Relaxed surfaces of NbMoB3 (Cmcm)

Miller indices refer to the conventional cell with roughly a = 3.3 Å, b = 19.3 Å, c = 3.1 Å. A slab's termination, or an adsorbate's site, needn't be the most stable one. Unless it was free, the lattice is the bulk crystal's, which may come from another functional.

A (010) slab (6 B, 2 Mo and 2 Nb atoms), relaxed in r2SCAN:
10
Lattice="3.0991 0 0 0 3.2428 0 0 0 22.5349" pbc="T T F"
Mo 2.324 0 7.473
B 0.775 1.621 7.945
B 2.324 1.621 8.968
Nb 0.775 0 9.902
B 2.324 1.621 10.817
B 0.775 1.621 11.718
Nb 2.324 0 12.633
B 0.775 1.621 13.567
B 2.324 1.621 14.59
Mo 0.775 0 15.062

A (010) slab with CO added as an adsorbate (24 B, 1 C, 8 Mo, 8 Nb and 1 O atoms), relaxed in r2SCAN with the first 24 atoms held:
42
Lattice="0 6.4856 0 -6.1983 -3.2428 0 0 0 22.5349" pbc="T T F"
Mo -3.874 0 6.223
Mo -0.775 0 6.223
Mo -3.874 3.243 6.223
Mo -0.775 3.243 6.223
B -5.423 -1.621 6.695
B -5.423 1.621 6.695
B -2.324 1.621 6.695
B -2.324 4.864 6.695
B -3.874 -1.621 7.718
B -3.874 1.621 7.718
B -0.775 1.621 7.718
B -0.775 4.864 7.718
Nb -5.423 0 8.652
Nb -2.324 0 8.652
Nb -5.423 3.243 8.652
Nb -2.324 3.243 8.652
B -3.874 -1.621 9.567
B -3.874 1.621 9.567
B -0.775 1.621 9.567
B -0.775 4.864 9.567
B -5.423 -1.621 10.468
B -5.423 1.621 10.468
B -2.324 1.621 10.468
B -2.324 4.864 10.468
Nb -3.882 0 11.378
Nb -0.78 0 11.397
Nb -3.873 3.243 11.386
Nb -0.775 3.243 11.38
B -5.416 -1.622 12.315
B -5.416 1.622 12.315
B -2.331 1.631 12.318
B -2.331 4.855 12.318
B -0.773 1.662 13.28
B -0.773 4.824 13.28
B -3.874 -1.633 13.362
B -3.874 1.633 13.362
Mo -5.414 0 13.799
Mo -5.457 3.243 13.835
Mo -2.332 3.243 13.825
Mo -2.282 0 13.867
C -1.04 0 15.435
O -0.025 0 16.068

A (010) slab with CO added as an adsorbate (24 B, 1 C, 8 Mo, 8 Nb and 1 O atoms), relaxed in r2SCAN with the first 24 atoms held:
42
Lattice="0 6.4856 0 -6.1983 -3.2428 0 0 0 22.5349" pbc="T T F"
Mo -3.874 0 6.223
Mo -0.775 0 6.223
Mo -3.874 3.243 6.223
Mo -0.775 3.243 6.223
B -5.423 -1.621 6.695
B -5.423 1.621 6.695
B -2.324 1.621 6.695
B -2.324 4.864 6.695
B -3.874 -1.621 7.718
B -3.874 1.621 7.718
B -0.775 1.621 7.718
B -0.775 4.864 7.718
Nb -5.423 0 8.652
Nb -2.324 0 8.652
Nb -5.423 3.243 8.652
Nb -2.324 3.243 8.652
B -3.874 -1.621 9.567
B -3.874 1.621 9.567
B -0.775 1.621 9.567
B -0.775 4.864 9.567
B -5.423 -1.621 10.468
B -5.423 1.621 10.468
B -2.324 1.621 10.468
B -2.324 4.864 10.468
Nb -3.877 -0.006 11.388
Nb -0.775 0.007 11.384
Nb -3.874 3.25 11.384
Nb -0.772 3.237 11.388
B -5.424 -1.64 12.329
B -5.424 1.63 12.298
B -2.309 1.621 12.305
B -2.34 4.864 12.305
B -3.849 1.643 13.277
B -0.8 4.886 13.277
B -3.903 -1.631 13.356
B -0.747 1.612 13.356
Mo -2.335 0.001 13.788
Mo -2.315 3.243 13.788
Mo -5.424 0.083 13.884
Mo -5.424 3.191 13.857
C -5.425 1.312 15.469
O -5.425 2.332 16.088

A (010) slab (24 B, 8 Mo and 8 Nb atoms), relaxed in HSE06+D4 with the first 24 atoms held:
40
Lattice="0 6.4856 0 -6.1983 -3.2428 0 0 0 22.5349" pbc="T T F"
Mo -3.874 0 6.223
Mo -0.775 0 6.223
Mo -3.874 3.243 6.223
Mo -0.775 3.243 6.223
B -5.423 -1.621 6.695
B -5.423 1.621 6.695
B -2.324 1.621 6.695
B -2.324 4.864 6.695
B -3.874 -1.621 7.718
B -3.874 1.621 7.718
B -0.775 1.621 7.718
B -0.775 4.864 7.718
Nb -5.423 0 8.652
Nb -2.324 0 8.652
Nb -5.423 3.243 8.652
Nb -2.324 3.243 8.652
B -3.874 -1.621 9.567
B -3.874 1.621 9.567
B -0.775 1.621 9.567
B -0.775 4.864 9.567
B -5.423 -1.621 10.468
B -5.423 1.621 10.468
B -2.324 1.621 10.468
B -2.324 4.864 10.468
Nb -3.874 0 11.356
Nb -0.775 0 11.356
Nb -3.874 3.243 11.356
Nb -0.775 3.243 11.356
B -5.423 -1.621 12.279
B -5.423 1.621 12.279
B -2.324 1.621 12.279
B -2.324 4.864 12.279
B -3.874 -1.621 13.368
B -3.874 1.621 13.368
B -0.775 1.621 13.368
B -0.775 4.864 13.368
Mo -5.423 0 13.737
Mo -2.324 0 13.737
Mo -5.423 3.243 13.737
Mo -2.324 3.243 13.737

A (010) slab with CO added as an adsorbate (24 B, 1 C, 8 Mo, 8 Nb and 1 O atoms), relaxed in HSE06+D4 with the first 24 atoms held:
42
Lattice="0 6.4856 0 -6.1983 -3.2428 0 0 0 22.5349" pbc="T T F"
Mo -3.874 0 6.223
Mo -0.775 0 6.223
Mo -3.874 3.243 6.223
Mo -0.775 3.243 6.223
B -5.423 -1.621 6.695
B -5.423 1.621 6.695
B -2.324 1.621 6.695
B -2.324 4.864 6.695
B -3.874 -1.621 7.718
B -3.874 1.621 7.718
B -0.775 1.621 7.718
B -0.775 4.864 7.718
Nb -5.423 0 8.652
Nb -2.324 0 8.652
Nb -5.423 3.243 8.652
Nb -2.324 3.243 8.652
B -3.874 -1.621 9.567
B -3.874 1.621 9.567
B -0.775 1.621 9.567
B -0.775 4.864 9.567
B -5.423 -1.621 10.468
B -5.423 1.621 10.468
B -2.324 1.621 10.468
B -2.324 4.864 10.468
Nb -3.877 0 11.363
Nb -0.771 0 11.371
Nb -3.862 3.243 11.353
Nb -0.773 3.243 11.362
B -5.417 -1.607 12.286
B -5.417 1.607 12.286
B -2.334 1.622 12.285
B -2.334 4.863 12.285
B -3.878 -1.615 13.35
B -3.878 1.615 13.35
B -0.779 1.663 13.258
B -0.779 4.823 13.258
Mo -2.335 3.243 13.745
Mo -5.415 0 13.773
Mo -2.295 0 13.773
Mo -5.471 3.243 13.8
C -0.516 0 15.355
O -1.522 0 15.985
